Relaxed crystal structures

NaGaOS (Pmc21), relaxed in r2SCAN:
{"group": "Pmc2_1", "cell": {"a": 3.658, "b": 7.15, "c": 5.595}, "sites": [["Na", "2a", 0, 0.2047, 0], ["Ga", "2b", 0.5, 0.3799, 0.418], ["O", "2b", 0.5, 0.4003, 0.0866], ["S", "2a", 0, 0.2002, 0.5092]]}

Y2Ti2O5S2 (I4/mmm), relaxed in r2SCAN:
{"group": "I4/mmm", "cell": {"a": 3.774, "c": 22.984}, "sites": [["Y", "4e", 0, 0, 0.3338], ["Ti", "4e", 0, 0, 0.0783], ["O", "8g", 0, 0.5, 0.0993], ["O", "2a", 0, 0, 0], ["S", "4e", 0, 0, 0.2047]]}

Sc2ZrO2S2 (P63/mmc), relaxed in r2SCAN:
{"group": "P6_3/mmc", "cell": {"a": 3.519, "c": 19.354}, "sites": [["Sc", "4f", "1/3", "2/3", 0.4306], ["O", "4f", "1/3", "2/3", 0.5431], ["S", "4e", 0, 0, 0.336], ["Zr", "2c", "1/3", "2/3", 0.25]]}

Sc2TiO2S2 (P63/mmc), relaxed in r2SCAN:
{"group": "P6_3/mmc", "cell": {"a": 3.467, "c": 18.963}, "sites": [["Sc", "4f", "1/3", "2/3", 0.4277], ["O", "4f", "1/3", "2/3", 0.5444], ["S", "4e", 0, 0, 0.3302], ["Ti", "2c", "1/3", "2/3", 0.25]]}

Y2ZrO2S2 (P63/mmc), relaxed in r2SCAN:
{"group": "P6_3/mmc", "cell": {"a": 3.692, "c": 20.159}, "sites": [["Y", "4f", "1/3", "2/3", 0.427], ["O", "4f", "1/3", "2/3", 0.5438], ["S", "4e", 0, 0, 0.3301], ["Zr", "2c", "1/3", "2/3", 0.25]]}

ScNbOS2 (R-3m), relaxed in r2SCAN:
{"group": "R-3m", "cell": {"a": 3.416, "c": 48.205}, "sites": [["Sc", "6c", 0, 0, 0.3043], ["Nb", "6c", 0, 0, 0.2328], ["O", "6c", 0, 0, 0.3511], ["S", "6c", 0, 0, 0.0676], ["S", "6c", 0, 0, 0.1323]]}

PdSc2O2S2 (C2/m), relaxed in r2SCAN:
{"group": "C2/m", "cell": {"a": 6.442, "b": 3.466, "c": 9.253, "beta": 91.37}, "sites": [["Sc", "4i", 0.3383, 0, 0.1419], ["O", "4i", 0.6641, 0, 0.0878], ["S", "4i", 0.037, 0, 0.3308], ["Pd", "2d", 0, 0.5, 0.5]]}

Li7Nb7O8S6 (P3), relaxed in r2SCAN:
{"group": "P3", "cell": {"a": 5.832, "c": 12.137}, "sites": [["Nb", "1c", "2/3", "1/3", 0], ["Nb", "3d", 0.1677, 0.3342, -0.0007], ["O", "1b", "1/3", "2/3", 0.1095], ["O", "3d", 0.3346, 0.1673, 0.1122], ["O", "1b", "1/3", "2/3", 0.8919], ["O", "3d", 0.3341, 0.1666, 0.8954], ["Nb", "3d", 0.334, 0.0011, 0.5003], ["S", "1a", 0, 0, 0.3743], ["S", "1b", "1/3", "2/3", 0.3702], ["S", "1c", "2/3", "1/3", 0.3692], ["S", "1a", 0, 0, 0.6313], ["S", "1b", "1/3", "2/3", 0.6277], ["S", "1c", "2/3", "1/3", 0.6306], ["Li", "1a", 0, 0, 0.1876], ["Li", "3d", 0.497, 0.0025, 0.2096], ["Li", "3d", 0.3424, -0.0121, 0.7671]]}
